Relaxed structures from a DFT study of P substituting for Al at the coincidence interface of NiAl(110) with bcc Ta(110)

They can include metastable forms and reference structures, such as a clean host or a free molecule. Learned potentials proposed many of the starting structures, and made any amorphous part.

A periodic cell (Al47Ni48PTa36), relaxed in r2SCAN with the first 21 atoms held:
132
Lattice="8.5906 0 0 2.8635 8.0993 0 1.9081 0.719 25.8135" pbc="T T T"
Ta 4.364 1.773 21.035
Ta 7.228 1.773 21.035
Ta 10.091 1.773 21.035
Ta 4.667 7.039 21.037
Ta 7.531 7.039 21.037
Ta 10.395 7.039 21.037
Ta 3.089 4.404 21.104
Ta 5.953 4.404 21.104
Ta 8.816 4.404 21.104
Ni 4.522 8.462 23.332
Ni 7.386 8.462 23.332
Ni 10.249 8.462 23.332
Al 3.049 2.422 23.39
Al 5.913 2.422 23.39
Al 8.776 2.422 23.39
Ni 4.52 4.415 23.36
Ni 7.384 4.415 23.36
Ni 10.247 4.415 23.36
Al 5.99 6.406 23.39
Al 8.854 6.406 23.39
Al 11.718 6.406 23.39
Al 1.178 1.663 1.622
Al 4.041 1.663 1.622
Al 6.904 1.662 1.623
Ni 2.612 3.687 1.628
Ni 5.476 3.686 1.63
Ni 8.338 3.686 1.627
Al 4.047 5.711 1.618
Al 6.91 5.71 1.618
Al 9.773 5.71 1.619
Ni 5.476 7.737 1.606
Ni 8.339 7.735 1.607
Ni 11.202 7.736 1.609
Ni 2.613 5.709 3.647
Ni 5.477 5.709 3.646
Ni 8.336 5.707 3.645
Al 4.046 7.731 3.635
Al 6.906 7.731 3.635
Al 9.769 7.73 3.636
Ni 8.339 1.65 3.658
Ni 2.613 1.657 3.655
Ni 5.473 1.651 3.658
Al 4.044 3.682 3.657
Al 6.907 3.68 3.657
Al 9.769 3.681 3.655
Al 1.181 1.653 5.678
Al 4.043 1.657 5.682
Al 6.905 1.657 5.681
Ni 2.608 3.679 5.695
Ni 5.476 3.675 5.695
Ni 8.34 3.675 5.696
Al 4.049 5.7 5.674
Al 6.904 5.701 5.675
Al 9.768 5.705 5.666
Ni 5.478 7.726 5.657
Ni 8.333 7.737 5.657
Ni 11.206 7.729 5.651
Ni 2.611 1.649 7.698
Ni 5.473 1.673 7.716
Ni 8.341 1.656 7.699
Al 4.016 3.679 7.73
Al 6.929 3.679 7.735
Al 9.766 3.68 7.727
Ni 2.606 5.709 7.675
Ni 5.479 5.68 7.713
Ni 8.339 5.717 7.679
Al 4.052 7.713 7.69
Al 6.907 7.728 7.699
Al 9.77 7.743 7.682
Al 1.185 1.587 9.694
Al 4.031 1.651 9.74
Al 6.917 1.661 9.749
Ni 5.461 3.651 9.719
Al 4.022 5.688 9.728
Al 6.927 5.686 9.728
Al 9.764 5.742 9.678
Ni 5.494 7.715 9.737
Ni 11.201 7.742 9.708
Ni 8.353 7.766 9.723
Ni 2.505 3.641 9.85
Ni 8.432 3.635 9.874
Al 4.046 3.712 11.732
Al 6.806 3.707 11.743
Al 4.059 7.672 11.739
Al 6.98 7.67 11.739
Al 9.826 7.696 11.742
Ni 2.572 1.682 11.76
Ni 5.46 1.65 11.789
Ni 8.403 1.718 11.787
P 9.718 3.691 11.801
Ni 8.407 5.571 11.768
Ni 11.102 5.573 11.764
Ni 5.478 5.721 11.758
Ta 2.4 3.161 14.019
Ta 4.032 5.77 14.018
Ta 6.889 5.769 14.017
Ta 9.758 5.805 14.029
Ta 5.285 3.12 14.097
Ta 8.155 3.156 14.063
Ta 5.657 8.422 14.057
Ta 8.517 8.41 14.09
Ta 11.382 8.43 14.089
Ta 4.059 1.716 16.374
Ta 6.923 1.723 16.381
Ta 9.791 1.722 16.366
Ta 3.119 4.431 16.403
Ta 5.98 4.435 16.414
Ta 8.844 4.434 16.409
Ta 4.951 7.109 16.409
Ta 7.814 7.107 16.423
Ta 10.681 7.111 16.422
Ta 5.044 3.075 18.692
Ta 7.909 3.077 18.693
Ta 10.773 3.076 18.686
Ta 4.008 5.746 18.698
Ta 6.872 5.747 18.702
Ta 9.737 5.744 18.699
Ta 5.936 8.465 18.733
Ta 8.803 8.464 18.742
Ta 11.667 8.467 18.735
Ni 4.51 2.363 25.406
Ni 7.374 2.364 25.406
Ni 10.237 2.365 25.407
Al 5.952 4.41 25.41
Al 8.815 4.41 25.41
Al 11.679 4.41 25.41
Ni 4.53 6.458 25.404
Ni 7.394 6.459 25.403
Ni 10.257 6.459 25.404
Al 5.952 8.461 25.385
Al 8.816 8.461 25.384
Al 11.68 8.461 25.385

A periodic cell (Al47Ni48PTa36), relaxed in r2SCAN with the first 21 atoms held:
132
Lattice="8.5906 0 0 2.8635 8.0993 0 1.9081 0.719 25.8135" pbc="T T T"
Ta 4.364 1.773 21.035
Ta 7.228 1.773 21.035
Ta 10.091 1.773 21.035
Ta 4.667 7.039 21.037
Ta 7.531 7.039 21.037
Ta 10.395 7.039 21.037
Ta 3.089 4.404 21.104
Ta 5.953 4.404 21.104
Ta 8.816 4.404 21.104
Ni 4.522 8.462 23.332
Ni 7.386 8.462 23.332
Ni 10.249 8.462 23.332
Al 3.049 2.422 23.39
Al 5.913 2.422 23.39
Al 8.776 2.422 23.39
Ni 4.52 4.415 23.36
Ni 7.384 4.415 23.36
Ni 10.247 4.415 23.36
Al 5.99 6.406 23.39
Al 8.854 6.406 23.39
Al 11.718 6.406 23.39
Al 1.177 1.694 1.624
Al 4.04 1.693 1.623
Al 6.904 1.693 1.623
Ni 2.611 3.72 1.616
Ni 5.475 3.719 1.615
Ni 8.339 3.719 1.618
Al 4.046 5.744 1.617
Al 6.909 5.744 1.618
Al 9.773 5.745 1.618
Ni 5.475 7.767 1.62
Ni 8.338 7.766 1.619
Ni 11.203 7.768 1.617
Al 4.044 3.732 3.641
Al 6.904 3.732 3.64
Al 9.772 3.733 3.642
Ni 2.614 5.763 3.644
Ni 5.473 5.762 3.645
Ni 8.337 5.762 3.646
Al 9.772 7.783 3.649
Ni 2.612 1.706 3.659
Ni 5.473 1.7 3.656
Ni 8.338 1.708 3.66
Al 4.043 7.785 3.652
Al 6.906 7.782 3.652
Al 1.18 1.718 5.683
Al 4.043 1.717 5.683
Al 6.905 1.722 5.679
Ni 2.617 3.737 5.665
Ni 5.471 3.748 5.664
Ni 8.334 3.746 5.658
Al 4.046 5.772 5.674
Al 6.901 5.773 5.673
Al 9.773 5.767 5.665
Ni 5.474 7.799 5.687
Ni 8.342 7.795 5.687
Ni 11.2 7.799 5.688
Ni 2.612 1.71 7.717
Ni 5.475 1.734 7.699
Ni 8.335 1.727 7.701
Al 9.77 3.738 7.684
Al 4.042 3.754 7.701
Al 6.897 3.768 7.691
Ni 2.61 5.765 7.677
Ni 5.47 5.803 7.711
Ni 8.344 5.773 7.672
Al 4.02 7.804 7.734
Al 6.933 7.804 7.728
Al 9.774 7.802 7.727
Al 4.052 1.737 9.74
Al 6.897 1.8 9.695
Ni 2.595 3.723 9.724
Ni 8.338 3.745 9.708
Ni 5.456 3.772 9.737
Al 9.775 5.747 9.676
Al 4.022 5.803 9.727
Al 6.928 5.801 9.726
Ni 5.487 7.837 9.72
Al 9.757 1.727 9.75
Ni 8.444 7.849 9.854
Ni 11.106 7.855 9.877
Al 3.974 3.825 11.737
Al 6.893 3.824 11.736
Al 9.716 3.798 11.739
Al 4.144 7.786 11.748
Al 6.904 7.782 11.735
Ni 2.62 1.75 11.791
Ni 5.502 1.72 11.76
Ni 8.263 1.679 11.79
Ni 5.473 5.77 11.754
Ni 8.434 5.913 11.763
Ni 11.134 5.916 11.765
P 9.825 7.799 11.806
Ta 9.782 5.729 14.025
Ta 4.062 5.76 14.015
Ta 6.914 5.756 14.018
Ta 8.557 8.366 14.023
Ta 2.449 3.122 14.088
Ta 5.31 3.104 14.055
Ta 8.177 3.098 14.085
Ta 5.676 8.41 14.1
Ta 11.399 8.373 14.07
Ta 4.07 1.7 16.374
Ta 6.928 1.692 16.364
Ta 9.796 1.694 16.38
Ta 3.125 4.419 16.415
Ta 5.988 4.416 16.4
Ta 8.85 4.415 16.413
Ta 4.96 7.091 16.423
Ta 7.821 7.094 16.411
Ta 10.685 7.09 16.418
Ta 5.045 3.069 18.689
Ta 7.905 3.067 18.689
Ta 10.768 3.07 18.695
Ta 4.012 5.736 18.701
Ta 6.875 5.738 18.698
Ta 9.736 5.74 18.7
Ta 5.937 8.459 18.738
Ta 8.799 8.458 18.73
Ta 11.663 8.457 18.738
Ni 4.51 2.376 25.407
Ni 7.374 2.377 25.407
Ni 10.238 2.376 25.407
Al 5.951 4.423 25.405
Al 8.816 4.423 25.406
Al 11.678 4.424 25.406
Ni 4.53 6.471 25.404
Ni 7.394 6.472 25.403
Ni 10.257 6.472 25.404
Al 5.953 8.475 25.389
Al 8.816 8.475 25.389
Al 11.679 8.475 25.389

A periodic cell (Al47Ni48PTa36), relaxed in r2SCAN with the first 21 atoms held:
132
Lattice="8.5906 0 0 2.8635 8.0993 0 1.9081 0.719 25.8135" pbc="T T T"
Ta 4.364 1.773 21.035
Ta 7.228 1.773 21.035
Ta 10.091 1.773 21.035
Ta 4.667 7.039 21.037
Ta 7.531 7.039 21.037
Ta 10.395 7.039 21.037
Ta 3.089 4.404 21.104
Ta 5.953 4.404 21.104
Ta 8.816 4.404 21.104
Ni 4.522 8.462 23.332
Ni 7.386 8.462 23.332
Ni 10.249 8.462 23.332
Al 3.049 2.422 23.39
Al 5.913 2.422 23.39
Al 8.776 2.422 23.39
Ni 4.52 4.415 23.36
Ni 7.384 4.415 23.36
Ni 10.247 4.415 23.36
Al 5.99 6.406 23.39
Al 8.854 6.406 23.39
Al 11.718 6.406 23.39
Al 1.178 1.681 1.625
Al 4.043 1.682 1.627
Al 6.903 1.68 1.627
Ni 2.614 3.707 1.622
Ni 5.477 3.707 1.622
Ni 8.337 3.703 1.619
Al 4.049 5.731 1.612
Al 6.91 5.73 1.611
Al 9.773 5.729 1.612
Ni 5.478 7.757 1.609
Ni 8.338 7.753 1.611
Ni 11.202 7.754 1.611
Al 4.048 3.71 3.647
Al 6.906 3.709 3.647
Al 9.769 3.712 3.641
Ni 2.613 5.74 3.631
Ni 5.482 5.739 3.634
Ni 8.335 5.742 3.633
Al 4.047 7.76 3.635
Al 6.91 7.764 3.64
Al 9.767 7.763 3.64
Ni 2.613 1.687 3.665
Ni 5.476 1.684 3.673
Ni 8.339 1.679 3.665
Al 1.181 1.693 5.687
Al 4.027 1.694 5.702
Al 6.926 1.693 5.702
Ni 2.61 3.716 5.66
Ni 5.481 3.697 5.684
Ni 8.336 3.722 5.661
Al 4.051 5.728 5.655
Al 6.908 5.742 5.67
Al 9.765 5.756 5.655
Ni 5.48 7.762 5.652
Ni 8.335 7.788 5.676
Ni 11.205 7.768 5.651
Al 4.052 7.721 7.647
Ni 5.476 1.699 7.707
Al 4.026 3.712 7.706
Al 6.926 3.718 7.709
Al 9.763 3.777 7.651
Ni 2.613 5.749 7.667
Ni 5.478 5.715 7.693
Ni 8.338 5.784 7.693
Al 6.889 7.78 7.707
Al 9.791 7.785 7.704
Ni 2.534 1.704 7.796
Ni 8.419 1.698 7.797
Al 4.086 1.704 9.745
Al 6.865 1.701 9.746
P 9.771 1.702 9.703
Ni 2.514 3.605 9.732
Ni 8.421 3.592 9.726
Ni 5.466 3.719 9.721
Al 4.03 5.744 9.71
Al 6.908 5.753 9.711
Al 9.787 5.763 9.711
Ni 8.349 7.786 9.719
Ni 5.394 7.913 9.723
Ni 11.303 7.901 9.732
Ni 2.507 1.707 11.693
Ni 8.441 1.706 11.694
Al 3.996 3.747 11.726
Al 6.892 3.749 11.717
Ni 5.486 5.718 11.747
Ni 8.33 5.791 11.747
Al 6.925 7.762 11.717
Al 9.821 7.764 11.728
Ni 5.473 1.706 11.796
Al 9.724 3.827 11.781
Ni 11.205 5.755 11.76
Al 4.094 7.686 11.783
Ta 4.041 5.761 14.018
Ta 6.906 5.766 14.005
Ta 9.772 5.771 14.017
Ta 2.475 3.115 14.068
Ta 5.342 3.133 14.081
Ta 8.201 3.123 14.069
Ta 5.626 8.405 14.072
Ta 8.483 8.394 14.085
Ta 11.351 8.412 14.072
Ta 4.063 1.709 16.377
Ta 6.924 1.71 16.377
Ta 9.789 1.709 16.375
Ta 3.12 4.428 16.411
Ta 5.985 4.432 16.413
Ta 8.849 4.428 16.412
Ta 4.948 7.101 16.422
Ta 7.813 7.097 16.422
Ta 10.678 7.1 16.421
Ta 5.044 3.075 18.693
Ta 7.908 3.074 18.692
Ta 10.771 3.073 18.691
Ta 4.007 5.744 18.701
Ta 6.871 5.743 18.703
Ta 9.735 5.742 18.7
Ta 5.932 8.463 18.738
Ta 8.796 8.463 18.738
Ta 11.66 8.464 18.738
Ni 4.512 2.371 25.409
Ni 7.374 2.37 25.41
Ni 10.237 2.371 25.409
Al 5.952 4.417 25.407
Al 8.815 4.417 25.407
Al 11.679 4.417 25.407
Ni 4.531 6.466 25.402
Ni 7.394 6.467 25.399
Ni 10.257 6.465 25.399
Al 5.953 8.47 25.386
Al 8.817 8.47 25.385
Al 11.68 8.469 25.386

A periodic cell (Al47Ni48PTa36), relaxed in r2SCAN with the first 21 atoms held:
132
Lattice="8.5906 0 0 2.8635 8.0993 0 1.9081 0.719 25.8135" pbc="T T T"
Ta 4.364 1.773 21.035
Ta 7.228 1.773 21.035
Ta 10.091 1.773 21.035
Ta 4.667 7.039 21.037
Ta 7.531 7.039 21.037
Ta 10.395 7.039 21.037
Ta 3.089 4.404 21.104
Ta 5.953 4.404 21.104
Ta 8.816 4.404 21.104
Ni 4.522 8.462 23.332
Ni 7.386 8.462 23.332
Ni 10.249 8.462 23.332
Al 3.049 2.422 23.39
Al 5.913 2.422 23.39
Al 8.776 2.422 23.39
Ni 4.52 4.415 23.36
Ni 7.384 4.415 23.36
Ni 10.247 4.415 23.36
Al 5.99 6.406 23.39
Al 8.854 6.406 23.39
Al 11.718 6.406 23.39
Al 1.18 1.678 1.615
Al 4.041 1.678 1.615
Al 6.903 1.678 1.615
Ni 2.614 3.705 1.621
Ni 5.474 3.703 1.621
Ni 8.339 3.701 1.621
Al 4.047 5.728 1.623
Al 6.91 5.726 1.623
Al 9.774 5.727 1.622
Ni 8.338 7.749 1.611
Ni 5.477 7.752 1.611
Ni 11.203 7.753 1.612
Ni 2.616 1.672 3.644
Ni 5.471 1.683 3.644
Ni 8.339 1.678 3.637
Al 4.045 3.709 3.646
Al 6.904 3.709 3.645
Al 9.773 3.705 3.642
Al 4.047 7.753 3.64
Al 6.906 7.754 3.64
Al 9.769 7.757 3.636
Ni 2.612 5.735 3.657
Ni 5.476 5.735 3.657
Ni 8.34 5.734 3.657
Ni 11.201 7.763 5.648
Al 1.184 1.671 5.664
Al 4.044 1.686 5.677
Al 6.904 1.7 5.664
Ni 2.615 3.7 5.661
Ni 5.472 3.727 5.68
Ni 8.341 3.707 5.656
Al 4.024 5.736 5.696
Al 6.929 5.735 5.696
Al 9.771 5.735 5.685
Ni 5.481 7.744 5.672
Ni 8.337 7.77 5.652
Al 9.772 3.661 7.647
Al 9.77 7.816 7.643
Ni 2.618 1.672 7.707
Ni 5.471 1.707 7.709
Ni 8.338 1.689 7.696
Al 4.028 3.722 7.703
Al 6.915 3.723 7.7
Ni 5.476 5.739 7.684
Al 4.037 7.756 7.697
Al 6.923 7.757 7.7
Ni 8.434 5.736 7.81
Ni 11.109 5.741 7.809
Al 4.044 1.695 9.735
Al 6.918 1.709 9.735
Al 9.758 1.68 9.734
Ni 5.464 3.683 9.723
Ni 2.528 3.779 9.716
Ni 8.4 3.766 9.716
Al 4.094 5.747 9.711
Al 6.858 5.744 9.711
P 9.772 5.747 9.718
Ni 8.425 7.709 9.713
Ni 11.141 7.723 9.711
Ni 5.487 7.807 9.723
Ni 8.436 5.749 11.622
Ni 11.108 5.747 11.621
Al 3.986 3.772 11.722
Al 6.891 3.775 11.722
Al 4.06 7.726 11.722
Al 6.97 7.729 11.722
Ni 2.614 1.679 11.778
Ni 5.47 1.724 11.78
Ni 8.336 1.703 11.793
Al 9.738 3.708 11.777
Ni 5.477 5.751 11.769
Al 9.807 7.792 11.778
Ta 4.021 5.764 13.988
Ta 6.929 5.762 13.988
Ta 9.771 5.764 13.986
Ta 2.483 3.105 14.093
Ta 8.201 3.12 14.093
Ta 5.342 3.154 14.064
Ta 5.622 8.369 14.065
Ta 8.481 8.417 14.097
Ta 11.355 8.405 14.096
Ta 4.062 1.707 16.372
Ta 6.926 1.711 16.385
Ta 9.79 1.703 16.384
Ta 3.126 4.43 16.409
Ta 5.99 4.431 16.406
Ta 8.854 4.43 16.412
Ta 4.946 7.093 16.415
Ta 7.811 7.094 16.42
Ta 10.674 7.095 16.421
Ta 5.046 3.073 18.69
Ta 7.91 3.073 18.695
Ta 10.774 3.071 18.693
Ta 4.009 5.742 18.7
Ta 6.871 5.741 18.7
Ta 9.736 5.742 18.7
Ta 5.933 8.461 18.736
Ta 8.795 8.462 18.741
Ta 11.66 8.461 18.742
Ni 4.511 2.371 25.402
Ni 7.374 2.369 25.402
Ni 10.238 2.37 25.404
Al 5.952 4.418 25.406
Al 8.815 4.418 25.407
Al 11.679 4.418 25.407
Ni 4.531 6.467 25.407
Ni 7.393 6.465 25.408
Ni 10.257 6.464 25.407
Al 5.953 8.468 25.386
Al 8.816 8.467 25.385
Al 11.679 8.467 25.386

A periodic cell (Al47Ni48PTa36), relaxed in r2SCAN with the first 21 atoms held:
132
Lattice="8.5906 0 0 2.8635 8.0993 0 1.9081 0.719 25.8135" pbc="T T T"
Ta 4.364 1.773 21.035
Ta 7.228 1.773 21.035
Ta 10.091 1.773 21.035
Ta 4.667 7.039 21.037
Ta 7.531 7.039 21.037
Ta 10.395 7.039 21.037
Ta 3.089 4.404 21.104
Ta 5.953 4.404 21.104
Ta 8.816 4.404 21.104
Ni 4.522 8.462 23.332
Ni 7.386 8.462 23.332
Ni 10.249 8.462 23.332
Al 3.049 2.422 23.39
Al 5.913 2.422 23.39
Al 8.776 2.422 23.39
Ni 4.52 4.415 23.36
Ni 7.384 4.415 23.36
Ni 10.247 4.415 23.36
Al 5.99 6.406 23.39
Al 8.854 6.406 23.39
Al 11.718 6.406 23.39
Al 1.145 1.602 1.616
Al 4.011 1.601 1.617
Al 6.872 1.601 1.619
Ni 2.581 3.624 1.615
Ni 5.443 3.627 1.615
Ni 8.305 3.623 1.616
Al 4.014 5.653 1.616
Al 6.878 5.652 1.619
Al 9.742 5.651 1.618
Ni 5.443 7.68 1.616
Ni 8.308 7.675 1.618
Ni 11.171 7.678 1.611
Ni 2.562 1.561 3.646
Ni 8.291 1.566 3.647
Al 3.997 3.588 3.639
Al 6.855 3.592 3.639
Al 9.725 3.593 3.635
Ni 2.569 5.615 3.645
Ni 5.42 5.617 3.643
Ni 8.294 5.614 3.649
Al 3.991 7.641 3.646
Al 6.857 7.637 3.647
Al 9.73 7.639 3.646
Ni 5.426 1.554 3.651
Al 1.115 1.538 5.675
Al 3.971 1.53 5.676
Al 6.851 1.541 5.67
Ni 2.548 3.552 5.656
Ni 5.404 3.554 5.667
Ni 8.28 3.579 5.652
Al 3.977 5.585 5.679
Al 6.833 5.59 5.663
Al 9.721 5.593 5.669
Ni 5.395 7.612 5.669
Ni 8.288 7.619 5.669
Ni 11.146 7.622 5.694
Ni 2.504 1.499 7.72
Ni 5.407 1.51 7.681
Ni 8.267 1.525 7.694
Al 3.953 3.519 7.688
Al 6.83 3.533 7.677
Al 9.686 3.527 7.685
Ni 2.537 5.533 7.707
Ni 5.389 5.551 7.709
Ni 8.264 5.566 7.657
Al 6.827 7.581 7.671
Al 9.734 7.575 7.733
Al 3.94 7.569 7.756
Ni 8.239 7.546 9.639
Al 6.766 1.44 9.721
Al 3.953 1.471 9.708
Ni 8.232 3.417 9.7
Ni 2.49 3.469 9.725
Ni 5.375 3.491 9.686
Al 3.961 5.535 9.737
Al 6.85 5.499 9.709
Al 9.63 5.492 9.697
Ni 5.459 7.545 9.719
Al 9.646 1.404 9.765
Ni 11.004 7.498 10.041
Al 6.755 3.448 11.709
Al 9.592 3.37 11.732
Al 3.914 3.547 11.718
Ni 11.018 5.368 11.673
Al 7.067 7.461 11.717
Ni 8.029 1.397 11.789
Ni 2.567 1.502 11.761
Ni 5.262 1.545 11.772
Ni 8.238 5.326 11.756
Ni 5.471 5.443 11.754
Al 4.311 7.514 11.794
P 10.546 7.372 12.332
Ta 6.043 0.393 13.985
Ta 9.731 5.723 14.05
Ta 4.005 5.784 13.996
Ta 6.893 5.764 14.02
Ta 3.207 0.431 14.057
Ta 5.21 3.135 14.086
Ta 8.056 3.143 14.098
Ta 2.356 3.152 14.096
Ta 9.001 0.479 14.151
Ta 4.156 1.738 16.403
Ta 7.001 1.736 16.392
Ta 9.891 1.751 16.438
Ta 6.015 4.444 16.411
Ta 8.872 4.444 16.427
Ta 3.157 4.452 16.412
Ta 5.035 7.131 16.38
Ta 7.902 7.142 16.372
Ta 10.759 7.136 16.41
Ta 5.072 3.084 18.702
Ta 7.931 3.085 18.707
Ta 10.798 3.091 18.71
Ta 4.042 5.752 18.692
Ta 6.902 5.76 18.686
Ta 9.764 5.76 18.695
Ta 5.988 8.47 18.736
Ta 8.851 8.473 18.729
Ta 11.713 8.47 18.745
Ni 4.495 2.339 25.404
Ni 7.358 2.341 25.403
Ni 10.221 2.339 25.403
Al 5.935 4.385 25.404
Al 8.799 4.386 25.404
Al 11.662 4.385 25.405
Ni 4.514 6.434 25.403
Ni 7.378 6.436 25.404
Ni 10.241 6.436 25.405
Al 5.937 8.436 25.386
Al 8.8 8.436 25.389
Al 11.662 8.435 25.387

A periodic cell (Al47Ni48PTa36), relaxed in r2SCAN with the first 21 atoms held:
132
Lattice="8.5906 0 0 2.8635 8.0993 0 1.9081 0.719 25.8135" pbc="T T T"
Ta 4.364 1.773 21.035
Ta 7.228 1.773 21.035
Ta 10.091 1.773 21.035
Ta 4.667 7.039 21.037
Ta 7.531 7.039 21.037
Ta 10.395 7.039 21.037
Ta 3.089 4.404 21.104
Ta 5.953 4.404 21.104
Ta 8.816 4.404 21.104
Ni 4.522 8.462 23.332
Ni 7.386 8.462 23.332
Ni 10.249 8.462 23.332
Al 3.049 2.422 23.39
Al 5.913 2.422 23.39
Al 8.776 2.422 23.39
Ni 4.52 4.415 23.36
Ni 7.384 4.415 23.36
Ni 10.247 4.415 23.36
Al 5.99 6.406 23.39
Al 8.854 6.406 23.39
Al 11.718 6.406 23.39
Al 1.21 1.755 1.621
Al 4.07 1.755 1.619
Al 6.936 1.753 1.618
Ni 2.642 3.784 1.628
Ni 5.507 3.778 1.626
Ni 8.37 3.781 1.621
Al 4.077 5.802 1.618
Al 6.941 5.802 1.614
Al 9.804 5.804 1.617
Ni 5.507 7.825 1.607
Ni 8.368 7.827 1.606
Ni 11.236 7.828 1.607
Ni 5.522 1.797 3.649
Ni 2.656 5.855 3.646
Ni 5.529 5.854 3.64
Ni 8.381 5.854 3.642
Al 4.095 7.872 3.634
Al 6.953 7.876 3.635
Al 9.815 7.871 3.63
Ni 2.659 1.803 3.655
Ni 8.385 1.791 3.651
Al 4.092 3.825 3.654
Al 6.958 3.822 3.652
Al 9.81 3.823 3.652
Ni 11.258 7.893 5.646
Al 1.234 1.832 5.672
Al 4.114 1.842 5.678
Al 6.969 1.834 5.676
Ni 8.393 3.85 5.703
Ni 2.661 3.853 5.678
Ni 5.555 3.86 5.679
Al 4.115 5.88 5.662
Al 6.972 5.885 5.678
Al 9.819 5.878 5.668
Ni 5.544 7.916 5.661
Ni 8.4 7.918 5.65
Ni 2.677 1.87 7.685
Ni 5.581 1.881 7.725
Ni 8.407 1.856 7.698
Al 4.12 3.898 7.675
Al 9.805 3.905 7.735
Ni 2.684 5.914 7.654
Ni 5.559 5.93 7.706
Ni 8.41 5.946 7.705
Al 4.117 7.946 7.675
Al 6.995 7.96 7.687
Al 9.852 7.952 7.683
Al 7.008 3.912 7.76
Ni 2.708 3.94 9.642
Al 1.316 1.947 9.724
Al 4.13 1.916 9.711
Ni 5.488 3.941 9.723
Al 4.096 5.989 9.707
Al 6.986 5.954 9.736
Al 9.908 5.996 9.695
Ni 5.57 7.998 9.684
Ni 8.458 8.021 9.724
Ni 11.306 8.071 9.699
Al 7.028 1.985 9.772
Ni 8.532 3.99 10.041
Al 3.88 4.036 11.717
Ni 8.522 6.128 11.668
Al 7.031 7.945 11.719
Al 4.191 8.044 11.711
Al 9.946 8.125 11.735
Ni 2.82 1.851 11.775
Ni 5.512 1.896 11.767
Ni 8.65 2 11.794
Al 6.637 3.982 11.797
Ni 5.474 6.05 11.752
Ni 11.297 6.167 11.753
P 8.99 4.128 12.333
Ta 2.038 3.018 13.984
Ta 6.934 5.736 13.997
Ta 4.048 5.756 14.02
Ta 9.797 5.797 14.049
Ta 4.874 2.985 14.061
Ta 5.736 8.379 14.089
Ta 8.588 8.365 14.098
Ta 11.479 8.368 14.103
Ta 7.671 2.931 14.155
Ta 3.957 1.668 16.399
Ta 6.814 1.652 16.436
Ta 9.701 1.67 16.387
Ta 3.028 4.376 16.362
Ta 5.897 4.384 16.372
Ta 8.762 4.381 16.404
Ta 4.913 7.07 16.42
Ta 7.772 7.062 16.42
Ta 10.647 7.067 16.438
Ta 4.991 3.066 18.69
Ta 7.853 3.063 18.697
Ta 10.715 3.062 18.683
Ta 3.973 5.716 18.695
Ta 6.836 5.722 18.699
Ta 9.703 5.717 18.702
Ta 5.904 8.442 18.744
Ta 8.767 8.435 18.758
Ta 11.636 8.442 18.752
Ni 4.526 2.398 25.405
Ni 7.389 2.401 25.405
Ni 10.254 2.402 25.405
Al 5.967 4.449 25.409
Al 8.831 4.449 25.407
Al 11.697 4.449 25.408
Ni 4.546 6.495 25.404
Ni 7.409 6.493 25.402
Ni 10.273 6.495 25.402
Al 5.969 8.498 25.384
Al 8.831 8.499 25.384
Al 11.696 8.5 25.385
